Relaxed crystal structures

Mn2NbS6 (P-31m), relaxed in r2SCAN+rVV10:
{"group": "P-31m", "cell": {"a": 5.751, "c": 5.9}, "sites": [["Nb", "1a", 0, 0, 0], ["Mn", "2c", "1/3", "2/3", 0], ["S", "6k", 0.3503, 0, 0.2382]]}

Ni2Te4Br (C2/m), relaxed in r2SCAN+rVV10:
{"group": "I2/m", "cell": {"a": 11.365, "b": 3.637, "c": 8.514, "beta": 101.61}, "sites": [["Br", "2a", 0, 0, 0], ["Ni", "4i", 0.1946, 0, 0.91], ["Te", "4i", 0.6198, 0, 0.2052], ["Te", "4i", 0.7913, 0, 0.607]]}

Ni2Te4Br (C2/m), relaxed in r2SCAN+rVV10:
{"group": "C2/m", "cell": {"a": 16.568, "b": 3.821, "c": 5.596, "beta": 108.74}, "sites": [["Br", "2a", 0, 0, 0], ["Ni", "4i", 0.1423, 0, 0.8843], ["Te", "4i", 0.7074, 0, 0.1847], ["Te", "4i", 0.5913, 0, 0.5714]]}

GdSiI (P-3m1), relaxed in r2SCAN+rVV10:
{"group": "P-3m1", "cell": {"a": 4.108, "c": 11.402}, "sites": [["Gd", "2c", 0, 0, 0.1675], ["Si", "2d", "1/3", "2/3", 0.0077], ["I", "2d", "1/3", "2/3", 0.6513]]}

Fe3Sb2O4Br4 (Cmce), relaxed in r2SCAN+rVV10:
{"group": "Cmce", "cell": {"a": 6.233, "b": 12.251, "c": 14.502}, "sites": [["Fe", "4a", 0, 0, 0], ["Fe", "8e", 0.25, 0.0123, 0.25], ["Sb", "8f", 0, 0.1155, 0.4454], ["O", "8d", 0.304, 0, 0], ["O", "8f", 0, 0.0408, 0.3256], ["Br", "8f", 0, 0.1249, 0.8396], ["Br", "8f", 0, 0.1677, 0.1222]]}
